Relaxed structures from a DFT study of these cases:
- (cyclopentadienyl)tris(dimethylamido)hafnium adsorbed on a full inhibitor layer of N,N-dimethylaniline (bound by PhNMe2 → C8H10N* + ½ H2; 1.9 per nm²) on bare Ru(0001)
- the reaction HfCp(NMe2)3 → C11H22HfN3* + H* (by C-H scission; HfCp(NMe2)3 = (cyclopentadienyl)tris(dimethylamido)hafnium) at a full inhibitor layer of N,N-dimethylaniline (bound by PhNMe2 → C8H10N* + ½ H2; 1.9 per nm²) on bare Ru(0001)
- the reaction HfCp(NMe2)3 → Hf(C5H5)(NMe2)2* + NMe2* (HfCp(NMe2)3 = (cyclopentadienyl)tris(dimethylamido)hafnium) at a full inhibitor layer of N,N-dimethylaniline (bound by PhNMe2 → C8H10N* + ½ H2; 1.9 per nm²) on bare Ru(0001)
- the reaction [C8H10N]* + HfCp(NMe2)3 → NMe2* + [C8H10N]Hf(C5H5)(NMe2)2* (HfCp(NMe2)3 = (cyclopentadienyl)tris(dimethylamido)hafnium) at a full inhibitor layer of N,N-dimethylaniline (bound by PhNMe2 → C8H10N* + ½ H2; 1.9 per nm²) on bare Ru(0001)
- (cyclopentadienyl)tris(dimethylamido)hafnium adsorbed on a full inhibitor layer of N,N-dimethylaniline (bound by PhNMe2 → C8H10N* + ½ H2; 1.9 per nm²), less one molecule per cell, on bare Ru(0001)
- the reaction HfCp(NMe2)3 → C11H22HfN3* + H* (by C-H scission; HfCp(NMe2)3 = (cyclopentadienyl)tris(dimethylamido)hafnium) at a full inhibitor layer of N,N-dimethylaniline (bound by PhNMe2 → C8H10N* + ½ H2; 1.9 per nm²), less one molecule per cell, on bare Ru(0001)

They can include metastable forms and reference structures, such as a clean host or a free molecule. Learned potentials proposed many of the starting structures, and made any amorphous part.

A slab (C35H53HfN6Ru100, net moment 0.9 μB), relaxed in r2SCAN+rVV10 with the first 50 atoms held:
195
Lattice="13.485 0 0 -6.7425 11.6784 0 0 0 30" pbc="T T F"
Ru 0 1.557 6
Ru 2.697 1.557 6
Ru 5.394 1.557 6
Ru 8.091 1.557 6
Ru 10.788 1.557 6
Ru -1.349 3.893 6
Ru 1.348 3.893 6
Ru 4.045 3.893 6
Ru 6.742 3.893 6
Ru 9.439 3.893 6
Ru -2.697 6.229 6
Ru 0 6.229 6
Ru 2.697 6.229 6
Ru 5.394 6.229 6
Ru 8.091 6.229 6
Ru -4.046 8.564 6
Ru -1.349 8.564 6
Ru 1.348 8.564 6
Ru 4.045 8.564 6
Ru 6.742 8.564 6
Ru -5.394 10.9 6
Ru -2.697 10.9 6
Ru 0 10.9 6
Ru 2.697 10.9 6
Ru 5.394 10.9 6
Ru 1.348 0.779 8.126
Ru 4.045 0.779 8.126
Ru 6.742 0.779 8.126
Ru 9.439 0.779 8.126
Ru 12.136 0.779 8.126
Ru 0 3.114 8.126
Ru 2.697 3.114 8.126
Ru 5.394 3.114 8.126
Ru 8.091 3.114 8.126
Ru 10.788 3.114 8.126
Ru -1.349 5.45 8.126
Ru 1.348 5.45 8.126
Ru 4.045 5.45 8.126
Ru 6.742 5.45 8.126
Ru 9.439 5.45 8.126
Ru -2.697 7.786 8.126
Ru 0 7.786 8.126
Ru 2.697 7.786 8.126
Ru 5.394 7.786 8.126
Ru 8.091 7.786 8.126
Ru -4.046 10.121 8.126
Ru -1.349 10.121 8.126
Ru 1.348 10.121 8.126
Ru 4.045 10.121 8.126
Ru 6.742 10.121 8.126
Ru 8.093 1.539 10.233
Ru -0.005 1.555 10.222
Ru 2.707 1.569 10.233
Ru 5.405 1.563 10.236
Ru 10.788 1.555 10.245
Ru 1.337 3.902 10.242
Ru 9.432 3.874 10.218
Ru -2.671 6.245 10.232
Ru 2.688 6.234 10.238
Ru 5.403 6.229 10.228
Ru 8.071 6.231 10.235
Ru -1.337 8.57 10.239
Ru 1.345 8.572 10.25
Ru 4.051 8.56 10.241
Ru -0.002 10.9 10.244
Ru -1.358 3.888 10.253
Ru 4.044 3.888 10.259
Ru 6.745 3.902 10.256
Ru 0.011 6.231 10.252
Ru 6.752 8.548 10.282
Ru -4.041 8.564 10.253
Ru -5.384 10.896 10.258
Ru -2.701 10.893 10.262
Ru 2.703 10.889 10.265
Ru 5.401 10.899 10.254
Ru 1.32 0.776 12.294
Ru 4.091 0.779 12.32
Ru 6.729 0.794 12.266
Ru 9.443 0.778 12.278
Ru 12.111 0.788 12.286
Ru 5.393 3.11 12.288
Ru 10.752 3.115 12.331
Ru 9.487 5.449 12.263
Ru -1.354 5.477 12.271
Ru 1.362 5.452 12.281
Ru 4.074 5.459 12.281
Ru -2.71 7.803 12.329
Ru 2.721 7.756 12.303
Ru -1.323 10.145 12.272
Ru 4.109 10.13 12.321
Ru 6.782 10.111 12.281
Ru 8.075 3.046 12.367
Ru -0.048 3.127 12.364
Ru 2.711 3.17 12.365
Ru 6.768 5.436 12.39
Ru 0.017 7.753 12.422
Ru 5.408 7.817 12.354
Ru 8.139 7.775 12.378
Ru -4.025 10.185 12.362
Ru 1.327 10.177 12.403
H 5.3 4.685 13.378
C 8.943 5.702 14.346
C 1.093 1.007 14.436
C 2.445 1.466 14.388
C 0.024 1.999 14.405
C 10.205 3.49 14.414
C 1.693 3.819 14.416
C 7.649 5.028 14.399
C 10.165 4.951 14.354
C -3.209 7.717 14.395
C 5.221 8.521 14.359
C 2.822 9.136 14.414
C -3.519 10.811 14.364
N 3.553 0.567 14.462
C 8.904 2.838 14.487
C 2.75 2.871 14.489
C 0.305 3.4 14.466
C 7.695 3.571 14.501
N 8.92 7.148 14.495
C 1.079 7.374 14.481
C 2.49 7.745 14.452
C 0.052 8.351 14.536
N 4.181 9.577 14.458
C 0.423 9.747 14.477
C 1.792 10.147 14.502
H -2.391 5.449 14.617
H 12.526 1.658 14.726
H 1.942 4.828 14.732
H 6.146 8.99 14.704
H -2.596 10.306 14.66
H 8.876 1.807 14.83
H -0.307 10.471 14.818
H 0.877 0.033 14.856
H 6.795 3.078 14.855
H 3.711 3.198 14.854
H -0.426 4.08 14.889
H 0.84 6.393 14.874
H 3.197 7.039 14.875
H -3.262 8.695 14.851
H 2.04 11.131 14.874
H 10.988 3.068 15.047
H 6.872 5.504 14.993
H -2.516 7.131 15.012
H 5.002 7.677 15.027
H -0.898 8.098 14.985
H -4.29 10.539 15.103
H 5.527 10.911 15.302
H 3.868 11.485 15.333
H 5.355 0.194 15.439
C 4.506 0.864 15.543
H 4.883 1.881 15.468
C 4.494 10.604 15.462
H 7.212 7.237 15.749
C 8.239 7.592 15.723
H 8.228 8.681 15.73
H 5.084 5.338 16.408
H 4.03 0.71 16.52
H -0.681 5.683 16.511
H 4.38 10.198 16.476
H 3.29 4.811 16.57
H 8.78 7.227 16.607
C 4.099 5.475 16.844
H 0.645 3.647 16.975
H 1.72 8.133 16.978
H 5.283 7.891 17.149
H 0.482 9.282 17.494
H 2.194 9.751 17.505
C -0.498 5.985 17.554
H -0.52 7.075 17.59
C 1.5 8.922 17.708
N 3.868 6.447 17.759
C 0.786 4.019 17.997
N 0.767 5.471 18.041
C 4.993 7.324 18.041
H -1.344 5.606 18.148
H 1.744 3.626 18.349
H 5.872 6.755 18.377
H -0.011 3.582 18.62
H 4.73 8.04 18.824
Hf 2.202 6.5 19.054
N 1.627 8.44 19.077
H 0.322 9.882 19.885
H 2.026 10.345 19.887
C 1.342 9.494 20.019
H 3.256 3.799 20.237
C 2.958 4.75 20.655
H 4.87 5.893 20.651
C 3.814 5.858 20.874
H 0.777 4.485 21.024
H 1.435 9.141 21.045
C 1.656 5.11 21.074
C 3.04 6.904 21.418
C 1.702 6.445 21.534
H 3.398 7.889 21.677
H 0.863 7.014 21.905

A slab (C27H43HfN5Ru100), relaxed in r2SCAN+rVV10 with the first 50 atoms held:
176
Lattice="13.485 0 0 -6.7425 11.6784 0 0 0 27.5" pbc="T T F"
Ru 0 1.557 6
Ru 2.697 1.557 6
Ru 5.394 1.557 6
Ru 8.091 1.557 6
Ru 10.788 1.557 6
Ru -1.349 3.893 6
Ru 1.348 3.893 6
Ru 4.045 3.893 6
Ru 6.742 3.893 6
Ru 9.439 3.893 6
Ru -2.697 6.229 6
Ru 0 6.229 6
Ru 2.697 6.229 6
Ru 5.394 6.229 6
Ru 8.091 6.229 6
Ru -4.046 8.564 6
Ru -1.349 8.564 6
Ru 1.348 8.564 6
Ru 4.045 8.564 6
Ru 6.742 8.564 6
Ru -5.394 10.9 6
Ru -2.697 10.9 6
Ru 0 10.9 6
Ru 2.697 10.9 6
Ru 5.394 10.9 6
Ru 1.348 0.779 8.126
Ru 4.045 0.779 8.126
Ru 6.742 0.779 8.126
Ru 9.439 0.779 8.126
Ru 12.136 0.779 8.126
Ru 0 3.114 8.126
Ru 2.697 3.114 8.126
Ru 5.394 3.114 8.126
Ru 8.091 3.114 8.126
Ru 10.788 3.114 8.126
Ru -1.349 5.45 8.126
Ru 1.348 5.45 8.126
Ru 4.045 5.45 8.126
Ru 6.742 5.45 8.126
Ru 9.439 5.45 8.126
Ru -2.697 7.786 8.126
Ru 0 7.786 8.126
Ru 2.697 7.786 8.126
Ru 5.394 7.786 8.126
Ru 8.091 7.786 8.126
Ru -4.046 10.121 8.126
Ru -1.349 10.121 8.126
Ru 1.348 10.121 8.126
Ru 4.045 10.121 8.126
Ru 6.742 10.121 8.126
Ru -0.002 1.559 10.237
Ru 2.711 1.571 10.245
Ru 8.092 1.554 10.246
Ru 1.339 3.897 10.246
Ru 9.44 3.895 10.247
Ru 0 6.225 10.246
Ru 2.697 6.225 10.244
Ru 5.401 6.228 10.228
Ru 8.087 6.226 10.242
Ru -4.045 8.555 10.244
Ru -1.35 8.562 10.246
Ru 1.342 8.572 10.241
Ru 4.051 8.562 10.238
Ru -0.001 10.902 10.24
Ru 5.397 1.562 10.256
Ru 10.784 1.56 10.256
Ru -1.351 3.895 10.26
Ru 4.05 3.888 10.257
Ru 6.75 3.896 10.259
Ru -2.691 6.225 10.253
Ru 6.743 8.549 10.254
Ru -5.383 10.896 10.258
Ru -2.701 10.894 10.262
Ru 2.696 10.899 10.258
Ru 5.394 10.905 10.254
Ru 4.088 0.735 12.347
Ru 1.327 0.766 12.302
Ru 6.755 0.831 12.287
Ru 9.443 0.825 12.301
Ru 12.097 0.801 12.292
Ru 5.445 3.139 12.297
Ru 8.098 3.117 12.305
Ru 10.762 3.125 12.296
Ru 1.342 5.44 12.28
Ru 9.429 5.444 12.3
Ru -1.398 5.451 12.298
Ru 4.102 5.457 12.276
Ru 6.748 5.455 12.298
Ru -2.715 7.764 12.295
Ru 2.714 7.752 12.298
Ru 8.108 7.774 12.29
Ru -1.325 10.129 12.275
Ru 4.093 10.133 12.326
Ru 6.775 10.098 12.275
Ru -0.044 3.121 12.404
Ru 2.751 3.188 12.395
Ru 0.002 7.749 12.395
Ru 5.415 7.809 12.372
Ru -4.037 10.129 12.358
Ru 1.326 10.17 12.389
C 1.114 0.984 14.445
C 2.498 1.335 14.382
C 2.465 7.705 14.445
C 5.191 8.516 14.382
C 2.783 9.101 14.404
C -3.622 10.621 14.394
N 3.543 0.364 14.491
C 0.125 2.057 14.457
C 2.909 2.721 14.483
C 0.509 3.427 14.498
C 1.927 3.751 14.454
C 1.06 7.309 14.461
C 0.017 8.27 14.52
N 4.137 9.564 14.454
C 0.371 9.669 14.457
C 1.734 10.093 14.493
H -3.269 7.628 14.668
H 6.111 8.996 14.735
H -2.772 10.031 14.745
H -0.868 1.794 14.811
H 2.245 4.722 14.822
H -1.818 5.712 14.821
H 0.834 6.312 14.825
H -0.371 10.392 14.775
H 0.831 0.026 14.862
H 3.889 2.958 14.87
H -0.167 4.149 14.939
H 3.186 7.012 14.861
H -0.94 7.998 14.947
H 1.959 11.076 14.876
H 8.986 1.56 15.023
H 6.39 3.996 15.135
H 7.052 6.547 15.076
H 4.978 7.693 15.072
H -4.461 10.408 15.071
H 5.442 10.928 15.321
H 3.768 11.455 15.345
H 5.065 1.528 15.416
C 4.417 10.593 15.47
C 4.481 0.63 15.602
H 7.487 2.185 15.679
C -3.544 7.478 15.74
H -1.573 11.473 15.672
C -2.099 5.612 15.894
H 8.924 7.858 15.851
C 8.475 1.828 15.971
C 6.496 4.621 16.015
C 6.845 5.988 15.98
H -2.012 4.551 16.147
N -3.442 6.098 16.112
H 11.119 2.029 16.213
H -2.868 8.116 16.336
H 3.933 0.716 16.548
H -1.355 6.169 16.488
H 4.305 10.173 16.477
H 8.355 0.901 16.562
N 9.218 2.822 16.702
C 10.5 2.266 17.095
Hf 8.791 4.799 17.093
C 6.919 6.455 17.314
C 6.356 4.236 17.372
H 7.184 7.455 17.627
H 10.369 1.327 17.657
H 11.058 2.961 17.725
H 6.116 3.245 17.732
C 6.615 5.371 18.177
H -2.777 6.733 18.66
N 9.706 4.913 18.916
H 6.602 5.403 19.256
C -3.018 6.02 19.45
H 8.811 3.117 19.534
C 9.386 3.949 19.948
H -2.073 5.675 19.898
H -3.566 6.558 20.24
H 10.298 3.528 20.399
H 8.797 4.395 20.766

A slab (C27H43HfN5Ru100), relaxed in r2SCAN+rVV10 with the first 50 atoms held:
176
Lattice="13.485 0 0 -6.7425 11.6784 0 0 0 27.5" pbc="T T F"
Ru 0 1.557 6
Ru 2.697 1.557 6
Ru 5.394 1.557 6
Ru 8.091 1.557 6
Ru 10.788 1.557 6
Ru -1.349 3.893 6
Ru 1.348 3.893 6
Ru 4.045 3.893 6
Ru 6.742 3.893 6
Ru 9.439 3.893 6
Ru -2.697 6.229 6
Ru 0 6.229 6
Ru 2.697 6.229 6
Ru 5.394 6.229 6
Ru 8.091 6.229 6
Ru -4.046 8.564 6
Ru -1.349 8.564 6
Ru 1.348 8.564 6
Ru 4.045 8.564 6
Ru 6.742 8.564 6
Ru -5.394 10.9 6
Ru -2.697 10.9 6
Ru 0 10.9 6
Ru 2.697 10.9 6
Ru 5.394 10.9 6
Ru 1.348 0.779 8.126
Ru 4.045 0.779 8.126
Ru 6.742 0.779 8.126
Ru 9.439 0.779 8.126
Ru 12.136 0.779 8.126
Ru 0 3.114 8.126
Ru 2.697 3.114 8.126
Ru 5.394 3.114 8.126
Ru 8.091 3.114 8.126
Ru 10.788 3.114 8.126
Ru -1.349 5.45 8.126
Ru 1.348 5.45 8.126
Ru 4.045 5.45 8.126
Ru 6.742 5.45 8.126
Ru 9.439 5.45 8.126
Ru -2.697 7.786 8.126
Ru 0 7.786 8.126
Ru 2.697 7.786 8.126
Ru 5.394 7.786 8.126
Ru 8.091 7.786 8.126
Ru -4.046 10.121 8.126
Ru -1.349 10.121 8.126
Ru 1.348 10.121 8.126
Ru 4.045 10.121 8.126
Ru 6.742 10.121 8.126
Ru -0.002 1.559 10.236
Ru 2.711 1.571 10.245
Ru 8.091 1.554 10.245
Ru 1.339 3.897 10.246
Ru 9.439 3.894 10.247
Ru 0 6.224 10.247
Ru 2.697 6.225 10.243
Ru 5.402 6.228 10.228
Ru 8.086 6.225 10.243
Ru -4.044 8.555 10.244
Ru -1.351 8.561 10.247
Ru 1.342 8.572 10.242
Ru 4.051 8.562 10.238
Ru -0.001 10.903 10.24
Ru 5.397 1.562 10.256
Ru 10.784 1.559 10.255
Ru -1.351 3.896 10.259
Ru 4.049 3.888 10.257
Ru 6.75 3.897 10.259
Ru -2.69 6.227 10.253
Ru 6.743 8.549 10.255
Ru -5.383 10.896 10.258
Ru -2.701 10.894 10.262
Ru 2.696 10.899 10.26
Ru 5.394 10.905 10.254
Ru 4.088 0.734 12.348
Ru 1.326 0.764 12.303
Ru 6.755 0.831 12.288
Ru 9.443 0.826 12.301
Ru 12.096 0.801 12.292
Ru 5.444 3.138 12.297
Ru 8.097 3.116 12.304
Ru 10.761 3.126 12.296
Ru -1.4 5.45 12.298
Ru 1.343 5.439 12.28
Ru 9.429 5.444 12.301
Ru 4.1 5.457 12.276
Ru 6.746 5.457 12.298
Ru -2.716 7.762 12.296
Ru 2.711 7.75 12.297
Ru 8.109 7.775 12.291
Ru -1.326 10.129 12.276
Ru 4.093 10.133 12.327
Ru 6.774 10.098 12.276
Ru -0.045 3.12 12.402
Ru 2.75 3.187 12.395
Ru 0.004 7.75 12.396
Ru 5.415 7.808 12.372
Ru -4.036 10.129 12.358
Ru 1.326 10.169 12.385
C 1.11 0.979 14.444
C 2.494 1.333 14.378
C 2.456 7.706 14.445
C 5.186 8.509 14.382
C 2.779 9.101 14.402
C -3.624 10.62 14.394
N 3.541 0.363 14.491
C 0.118 2.05 14.455
C 2.903 2.719 14.483
C 0.501 3.421 14.499
C 1.919 3.747 14.456
C 1.049 7.316 14.468
C 0.009 8.28 14.525
N 4.135 9.561 14.455
C 0.368 9.678 14.46
C 1.733 10.096 14.491
H -3.294 7.624 14.703
H 6.105 8.984 14.74
H -2.777 10.029 14.75
H -0.876 1.785 14.806
H 2.232 4.72 14.823
H -1.847 5.7 14.842
H 0.821 6.32 14.831
H -0.37 10.405 14.777
H 0.83 0.022 14.867
H 3.882 2.956 14.873
H -0.177 4.141 14.939
H 3.174 7.013 14.866
H -0.95 8.01 14.947
H 1.962 11.081 14.867
H 9.088 1.574 15.027
H 6.424 4.014 15.103
H 7.053 6.573 15.125
H 4.967 7.684 15.067
H -4.466 10.409 15.066
H 5.442 10.921 15.325
H 5.086 1.514 15.395
H 3.766 11.444 15.366
C 4.418 10.582 15.477
C 4.476 0.637 15.603
H 7.559 2.225 15.579
H -1.602 11.463 15.708
C -3.556 7.477 15.778
C 8.517 1.851 15.937
C -2.116 5.604 15.919
H 8.915 7.861 15.905
C 6.507 4.616 16
C 6.837 5.989 16.01
H -2.031 4.543 16.173
N -3.455 6.096 16.152
H 11.145 2.012 16.354
H -2.871 8.113 16.367
H 3.922 0.769 16.54
H 8.339 0.925 16.515
H -1.363 6.159 16.504
H 4.315 10.151 16.481
N 9.226 2.83 16.721
Hf 8.776 4.798 17.129
C 10.473 2.256 17.194
C 6.341 4.193 17.344
C 6.877 6.42 17.357
H 10.296 1.319 17.745
H 6.109 3.19 17.672
H 7.122 7.413 17.705
H 10.999 2.944 17.858
C 6.568 5.31 18.184
H -2.712 6.673 18.699
N 9.658 4.921 18.967
H 6.533 5.313 19.263
C -3.01 5.99 19.496
H 8.651 3.189 19.601
C 9.27 3.993 20.008
H -2.097 5.596 19.97
H -3.541 6.574 20.266
H 10.149 3.525 20.477
H 8.699 4.486 20.812

A slab (C27H43HfN5Ru100), relaxed in r2SCAN+rVV10 with the first 50 atoms held:
176
Lattice="13.485 0 0 -6.7425 11.6784 0 0 0 27.5" pbc="T T F"
Ru 0 1.557 6
Ru 2.697 1.557 6
Ru 5.394 1.557 6
Ru 8.091 1.557 6
Ru 10.788 1.557 6
Ru -1.349 3.893 6
Ru 1.348 3.893 6
Ru 4.045 3.893 6
Ru 6.742 3.893 6
Ru 9.439 3.893 6
Ru -2.697 6.229 6
Ru 0 6.229 6
Ru 2.697 6.229 6
Ru 5.394 6.229 6
Ru 8.091 6.229 6
Ru -4.046 8.564 6
Ru -1.349 8.564 6
Ru 1.348 8.564 6
Ru 4.045 8.564 6
Ru 6.742 8.564 6
Ru -5.394 10.9 6
Ru -2.697 10.9 6
Ru 0 10.9 6
Ru 2.697 10.9 6
Ru 5.394 10.9 6
Ru 1.348 0.779 8.126
Ru 4.045 0.779 8.126
Ru 6.742 0.779 8.126
Ru 9.439 0.779 8.126
Ru 12.136 0.779 8.126
Ru 0 3.114 8.126
Ru 2.697 3.114 8.126
Ru 5.394 3.114 8.126
Ru 8.091 3.114 8.126
Ru 10.788 3.114 8.126
Ru -1.349 5.45 8.126
Ru 1.348 5.45 8.126
Ru 4.045 5.45 8.126
Ru 6.742 5.45 8.126
Ru 9.439 5.45 8.126
Ru -2.697 7.786 8.126
Ru 0 7.786 8.126
Ru 2.697 7.786 8.126
Ru 5.394 7.786 8.126
Ru 8.091 7.786 8.126
Ru -4.046 10.121 8.126
Ru -1.349 10.121 8.126
Ru 1.348 10.121 8.126
Ru 4.045 10.121 8.126
Ru 6.742 10.121 8.126
Ru 8.091 1.546 10.243
Ru 0.002 1.557 10.236
Ru 2.709 1.566 10.242
Ru 10.778 1.555 10.247
Ru 1.34 3.892 10.242
Ru -2.683 6.225 10.225
Ru 0.007 6.223 10.239
Ru 2.693 6.222 10.247
Ru 5.391 6.231 10.235
Ru -4.043 8.547 10.237
Ru 6.741 8.549 10.25
Ru -1.352 8.561 10.241
Ru 1.339 8.57 10.241
Ru 4.047 8.567 10.237
Ru -0.005 10.901 10.243
Ru 5.395 10.905 10.25
Ru 5.394 1.562 10.253
Ru -1.352 3.897 10.259
Ru 4.05 3.888 10.253
Ru 6.751 3.894 10.257
Ru 9.44 3.905 10.264
Ru 8.097 6.221 10.25
Ru -5.386 10.896 10.254
Ru -2.702 10.895 10.259
Ru 2.697 10.897 10.258
Ru 4.089 0.729 12.349
Ru 1.328 0.759 12.305
Ru 6.744 0.806 12.274
Ru 9.45 0.803 12.29
Ru 12.089 0.803 12.288
Ru 5.401 3.112 12.283
Ru 8.073 3.082 12.336
Ru 10.809 3.076 12.302
Ru 1.325 5.435 12.273
Ru -1.381 5.462 12.298
Ru 4.065 5.457 12.267
Ru 6.711 5.461 12.319
Ru -2.725 7.76 12.279
Ru 2.701 7.755 12.296
Ru 5.385 7.825 12.346
Ru 8.123 7.829 12.281
Ru -1.331 10.117 12.271
Ru 4.094 10.137 12.329
Ru 6.777 10.094 12.272
Ru -0.032 3.111 12.404
Ru 2.749 3.19 12.404
Ru -0.009 7.747 12.401
Ru -4.039 10.117 12.354
Ru 1.318 10.166 12.388
Ru 9.396 5.476 12.468
H 10.775 4.684 13.368
C 8.202 4.859 14.046
C 1.134 0.957 14.448
C 2.518 1.305 14.367
C 2.427 7.709 14.444
C 5.163 8.475 14.38
C 2.768 9.099 14.405
C -3.619 10.595 14.383
N 3.557 0.33 14.487
C 0.153 2.03 14.471
C 2.936 2.689 14.479
C 0.54 3.397 14.504
C 1.957 3.722 14.462
C 1.015 7.331 14.466
C -0.013 8.31 14.522
N 4.13 9.541 14.463
C 0.364 9.704 14.456
C 1.733 10.107 14.494
H 9.018 2.819 14.635
C 8.174 3.501 14.619
C 7.008 5.504 14.614
H 6.829 6.57 14.632
H 6.089 8.939 14.731
H -2.783 9.99 14.745
H -0.839 1.762 14.821
H 2.267 4.696 14.829
H 0.78 6.337 14.833
H -0.367 10.441 14.766
H 0.851 -0.001 14.867
H 3.924 2.912 14.856
H -0.136 4.123 14.936
H 3.136 7.005 14.861
H -0.981 8.054 14.935
H 1.975 11.094 14.864
H -4.469 10.398 15.045
H 4.934 7.655 15.074
H 11.288 3.247 15.224
H -1.556 5.81 15.231
H 9.063 7.635 15.245
H 5.086 1.459 15.422
H 5.462 10.864 15.352
H 3.802 11.434 15.366
C 7.017 3.362 15.453
C 6.312 4.565 15.45
C 4.428 10.552 15.492
C 4.467 0.589 15.62
H -1.626 11.406 15.741
H 6.779 2.482 16.032
H 5.404 4.781 15.999
H 7.859 8.694 16.001
C 8.721 8.037 16.209
C 11.068 3.44 16.288
C -1.881 5.78 16.287
H 3.893 0.728 16.544
N 10.582 4.786 16.501
H -2.258 6.772 16.545
H 4.299 10.126 16.494
H 10.325 2.701 16.612
Hf 8.574 5.054 16.577
H -3.958 8.68 16.597
H -1.498 3.25 16.864
H -0.993 5.584 16.909
N 8.385 6.991 17.146
H 6.039 3.972 18.081
N 8.136 4.054 18.301
H 7.006 8.149 18.253
C 7.91 7.535 18.398
C 6.825 3.643 18.762
H 6.752 2.548 18.864
H 10.138 3.939 18.93
H 8.666 8.184 18.864
H 7.672 6.733 19.098
C 9.145 3.646 19.266
H 9.133 2.555 19.419
H 6.602 4.07 19.751
H 8.964 4.108 20.247

A slab (C27H43HfN5Ru100), relaxed in r2SCAN+rVV10 with the first 50 atoms held:
176
Lattice="13.485 0 0 -6.7425 11.6784 0 0 0 27.5" pbc="T T F"
Ru 0 1.557 6
Ru 2.697 1.557 6
Ru 5.394 1.557 6
Ru 8.091 1.557 6
Ru 10.788 1.557 6
Ru -1.349 3.893 6
Ru 1.348 3.893 6
Ru 4.045 3.893 6
Ru 6.742 3.893 6
Ru 9.439 3.893 6
Ru -2.697 6.229 6
Ru 0 6.229 6
Ru 2.697 6.229 6
Ru 5.394 6.229 6
Ru 8.091 6.229 6
Ru -4.046 8.564 6
Ru -1.349 8.564 6
Ru 1.348 8.564 6
Ru 4.045 8.564 6
Ru 6.742 8.564 6
Ru -5.394 10.9 6
Ru -2.697 10.9 6
Ru 0 10.9 6
Ru 2.697 10.9 6
Ru 5.394 10.9 6
Ru 1.348 0.779 8.126
Ru 4.045 0.779 8.126
Ru 6.742 0.779 8.126
Ru 9.439 0.779 8.126
Ru 12.136 0.779 8.126
Ru 0 3.114 8.126
Ru 2.697 3.114 8.126
Ru 5.394 3.114 8.126
Ru 8.091 3.114 8.126
Ru 10.788 3.114 8.126
Ru -1.349 5.45 8.126
Ru 1.348 5.45 8.126
Ru 4.045 5.45 8.126
Ru 6.742 5.45 8.126
Ru 9.439 5.45 8.126
Ru -2.697 7.786 8.126
Ru 0 7.786 8.126
Ru 2.697 7.786 8.126
Ru 5.394 7.786 8.126
Ru 8.091 7.786 8.126
Ru -4.046 10.121 8.126
Ru -1.349 10.121 8.126
Ru 1.348 10.121 8.126
Ru 4.045 10.121 8.126
Ru 6.742 10.121 8.126
Ru 8.091 1.545 10.243
Ru 0.001 1.556 10.235
Ru 2.709 1.567 10.243
Ru 10.778 1.556 10.247
Ru 1.339 3.893 10.242
Ru -2.683 6.226 10.225
Ru 0.007 6.223 10.239
Ru 2.693 6.221 10.247
Ru 5.391 6.232 10.236
Ru -4.044 8.548 10.238
Ru -1.352 8.562 10.242
Ru 1.339 8.571 10.24
Ru 4.047 8.566 10.237
Ru -0.005 10.901 10.244
Ru 5.396 10.905 10.249
Ru 5.394 1.562 10.254
Ru -1.352 3.897 10.258
Ru 4.049 3.887 10.254
Ru 6.75 3.895 10.257
Ru 9.44 3.906 10.263
Ru 8.098 6.222 10.25
Ru 6.741 8.548 10.251
Ru -5.386 10.896 10.254
Ru -2.703 10.896 10.26
Ru 2.696 10.898 10.258
Ru 1.327 0.759 12.304
Ru 6.745 0.806 12.276
Ru 9.449 0.804 12.289
Ru 12.089 0.803 12.289
Ru 5.4 3.112 12.283
Ru 8.074 3.083 12.332
Ru 10.809 3.078 12.301
Ru 1.324 5.435 12.273
Ru -1.383 5.461 12.299
Ru 4.066 5.457 12.268
Ru 6.71 5.46 12.318
Ru -2.725 7.76 12.28
Ru 2.7 7.753 12.293
Ru 5.384 7.827 12.347
Ru 8.124 7.829 12.283
Ru -1.333 10.118 12.272
Ru 4.092 10.139 12.325
Ru 6.776 10.095 12.273
Ru 4.09 0.73 12.351
Ru -0.031 3.11 12.402
Ru 2.746 3.191 12.404
Ru -0.008 7.75 12.397
Ru -4.039 10.117 12.355
Ru 1.319 10.167 12.389
Ru 9.394 5.477 12.47
H 10.771 4.683 13.37
C 8.202 4.861 14.047
C 1.134 0.956 14.448
C 2.517 1.306 14.371
C 2.436 7.715 14.441
C 5.167 8.499 14.375
C 2.766 9.109 14.405
C -3.615 10.597 14.382
N 3.559 0.333 14.488
C 0.151 2.027 14.465
C 2.932 2.691 14.48
C 0.535 3.395 14.502
C 1.952 3.722 14.462
C 1.029 7.327 14.466
C -0.007 8.295 14.521
N 4.126 9.558 14.458
C 0.358 9.692 14.455
C 1.724 10.108 14.497
H 9.036 2.828 14.633
C 8.185 3.501 14.614
C 7.003 5.495 14.616
H 6.815 6.56 14.637
H 6.092 8.975 14.716
H -2.779 9.993 14.745
H -0.841 1.758 14.814
H 2.26 4.697 14.828
H 0.802 6.329 14.827
H -0.381 10.421 14.762
H 3.92 2.918 14.853
H -0.143 4.119 14.933
H 3.153 7.018 14.858
H -0.973 8.031 14.933
H 1.955 11.096 14.87
H -5.892 11.675 14.863
H -4.465 10.398 15.042
H 4.952 7.683 15.079
H -1.558 5.797 15.208
H 9.04 7.671 15.239
H 11.286 3.227 15.255
H 5.452 10.892 15.337
H 3.791 11.456 15.345
C 7.031 3.351 15.45
H 5.038 1.49 15.467
C 6.316 4.548 15.453
C 4.419 10.578 15.479
C 4.46 0.586 15.627
H -1.591 11.431 15.711
H 6.801 2.466 16.024
H 5.407 4.757 16.005
H 7.846 8.719 16.025
C 8.711 8.06 16.213
C 11.072 3.445 16.316
C -1.883 5.786 16.266
N 10.584 4.794 16.502
H -2.262 6.782 16.503
H 4.291 10.16 16.484
H 3.883 0.659 16.557
Hf 8.572 5.066 16.563
H -3.963 8.698 16.599
H 10.333 2.713 16.663
H -1.489 3.272 16.889
H -0.993 5.605 16.89
N 8.389 7.002 17.141
H 6.047 3.78 18.027
N 8.119 4.074 18.29
H 7.036 8.15 18.29
C 7.939 7.531 18.41
C 6.838 3.579 18.75
H 6.865 2.493 18.934
H 8.707 8.171 18.87
H 10.108 4.162 18.971
H 7.71 6.721 19.103
C 9.131 3.813 19.303
H 9.201 2.738 19.529
H 6.547 4.054 19.698
H 8.887 4.323 20.247
